Relaxed surfaces of Ta2Mo2C3 (C2/m)

Miller indices refer to the conventional cell with roughly a = 10.3 Å, b = 3.1 Å, c = 5.4 Å, beta = 101.9°. A slab's termination, or an adsorbate's site, needn't be the most stable one. Unless it was free, the lattice is the bulk crystal's, which may come from another functional.

A (31-1) slab (15 C, 10 Mo and 10 Ta atoms), relaxed in r2SCAN:
35
Lattice="6.1879 0 0 2.9593 6.1262 0 0 0 23.8969" pbc="T T F"
C 3.059 2.988 7.438
C 2.97 6.111 7.431
C 6.145 3.092 7.497
Mo 1.425 1.604 7.715
Ta 4.663 1.552 7.679
Mo 7.774 4.497 7.748
Ta 4.511 4.558 7.65
C 4.629 1.52 9.741
Mo 6.134 3.121 9.731
C 4.535 4.524 9.702
C 7.691 4.644 9.745
Ta 0.085 0.083 9.754
Ta 2.961 2.971 9.765
Mo 6.077 6.066 9.854
Mo 4.552 4.679 11.83
Ta 4.688 1.582 11.942
C 3.09 3.061 11.948
C 2.996 6.1 11.941
C 3.185 0.021 11.956
Ta 7.68 4.54 11.955
Mo 1.628 1.443 12.067
Mo 0.103 0.055 14.043
Ta 3.22 3.151 14.132
Ta 6.096 6.038 14.143
C 4.677 1.478 14.152
C 1.645 1.598 14.195
Mo 6.234 3 14.166
C 7.739 4.601 14.156
Mo 4.594 1.625 16.148
Ta 1.669 1.564 16.247
Mo 4.756 4.517 16.182
Ta 7.705 4.57 16.218
C 6.223 3.029 16.4
C 3.211 0.01 16.465
C 3.122 3.134 16.459

A (201) slab (12 C, 8 Mo and 8 Ta atoms), relaxed in r2SCAN:
28
Lattice="3.0958 0 0 1.5479 8.1424 0 0 0 27.1894" pbc="T T F"
Mo 3.096 0.329 7.661
C 3.096 7.146 7.66
Ta 1.548 5.754 8.408
C 3.096 4.213 8.489
Ta 1.548 2.823 8.992
C 3.096 1.2 9.451
Mo 3.096 7.842 9.889
Mo 3.096 4.725 10.771
C 1.548 3.278 11.064
Ta 3.096 1.754 11.492
C 1.548 0.293 11.981
Ta 1.548 6.892 12.282
C 3.096 5.413 12.83
Mo 1.548 4.032 13.088
Mo 1.548 0.751 14.101
C 1.548 7.512 14.359
Ta 3.096 6.033 14.908
C 1.548 4.49 15.209
Ta 3.096 3.028 15.697
C 1.548 1.504 16.125
Mo 3.096 0.058 16.419
Mo 1.548 5.083 17.301
C 3.096 3.582 17.738
Ta 1.548 1.959 18.198
C 3.096 0.569 18.7
Ta 3.096 7.171 18.781
Mo 3.096 4.453 19.528
C 1.548 5.779 19.529

A (101) slab (15 C, 10 Mo and 10 Ta atoms), relaxed in r2SCAN:
35
Lattice="3.0958 0 0 0 12.5169 0 0 0 23.5784" pbc="T T F"
C 1.548 1.698 7.293
C 1.548 7.941 7.42
C 1.548 11.095 7.352
Ta 0 0.101 7.626
Mo 0 3.001 7.64
Mo 0 6.584 7.645
Ta 0 9.578 7.566
Mo 1.548 1.715 9.618
C 0 3.22 9.642
Ta 1.548 4.811 9.553
C 0 6.422 9.627
C 0 9.594 9.634
Ta 1.548 8.01 9.696
Mo 1.548 11.091 9.657
C 1.548 4.871 11.728
Mo 0 6.331 11.739
Ta 0 0.154 11.771
C 1.548 1.713 11.789
Ta 0 3.271 11.807
Mo 0 9.611 11.84
C 1.548 11.071 11.851
C 0 0.205 13.936
Mo 1.548 4.851 13.921
C 0 6.348 13.944
Ta 1.548 7.932 13.883
Mo 1.548 1.71 13.96
C 0 9.52 13.952
Ta 1.548 11.131 14.026
Mo 0 0.424 15.938
Mo 0 9.358 15.933
Ta 0 3.324 15.952
Ta 0 6.364 16.013
C 1.548 4.848 16.226
C 1.548 8.002 16.159
C 1.548 1.727 16.285

A (001) slab (9 C, 6 Mo and 6 Ta atoms), relaxed in r2SCAN:
21
Lattice="3.0958 0 0 1.5479 5.1371 0 0 0 29.2554" pbc="T T F"
Mo 3.095 2.203 7.718
C 1.548 3.521 7.991
Ta 3.096 4.85 8.736
C 3.096 1.202 9.416
Ta 1.548 2.619 10.147
C 3.096 4.076 10.713
Mo 3.096 0.294 11.325
Mo 3.096 3.143 12.733
C 1.548 4.455 13.338
Ta 1.548 0.779 13.925
C 3.096 2.181 14.628
Ta 1.548 3.583 15.331
C 3.096 5.044 15.917
Mo 3.096 1.218 16.522
Mo 3.096 4.068 17.93
C 3.096 0.286 18.542
Ta 1.548 1.743 19.108
C 3.096 3.159 19.839
Ta 1.548 4.649 20.519
C 1.548 0.841 21.265
Mo 3.096 2.159 21.537

A (203) slab (21 C, 14 Mo and 14 Ta atoms), relaxed in r2SCAN:
49
Lattice="3.0958 0 0 1.5479 17.3154 0 0 0 25.4201" pbc="T T F"
C 3.096 12.099 7.618
Mo 1.548 10.75 7.676
C 3.096 15.2 7.913
Ta 1.548 13.681 7.964
C 1.548 0.982 8.244
Ta 1.548 16.667 8.366
Mo 3.096 2.221 8.765
C 1.548 7.047 9.081
Mo 3.096 5.674 9.194
Ta 3.096 8.581 9.358
C 1.548 10.237 9.576
Ta 3.096 11.822 9.883
C 1.548 13.407 10.013
Mo 3.096 14.898 10.212
Mo 1.548 0.651 10.548
C 3.096 2.134 10.776
Ta 1.548 3.709 10.925
C 3.096 5.297 11.142
Ta 1.548 6.887 11.4
C 3.096 8.451 11.492
Mo 1.548 9.934 11.664
Mo 1.548 13.064 12.193
C 3.096 14.537 12.357
Ta 1.548 16.145 12.489
C 1.548 0.361 12.71
Ta 3.096 1.893 12.931
C 1.548 3.5 13.063
Mo 3.096 4.974 13.227
Mo 3.096 8.104 13.756
C 1.548 9.587 13.928
Ta 3.096 11.151 14.02
C 1.548 12.74 14.278
Ta 3.096 14.328 14.495
C 1.548 15.903 14.644
Mo 1.548 0.071 14.872
Mo 1.548 3.139 15.208
C 3.096 4.631 15.408
Ta 1.548 6.215 15.537
C 3.096 7.801 15.844
Ta 1.548 9.457 16.062
Mo 1.548 12.363 16.226
C 3.096 10.991 16.339
Mo 1.548 15.817 16.655
Ta 3.096 1.37 17.054
C 3.096 17.055 17.176
C 1.548 2.838 17.508
Ta 3.096 4.356 17.456
Mo 3.096 7.287 17.744
C 1.548 5.938 17.802
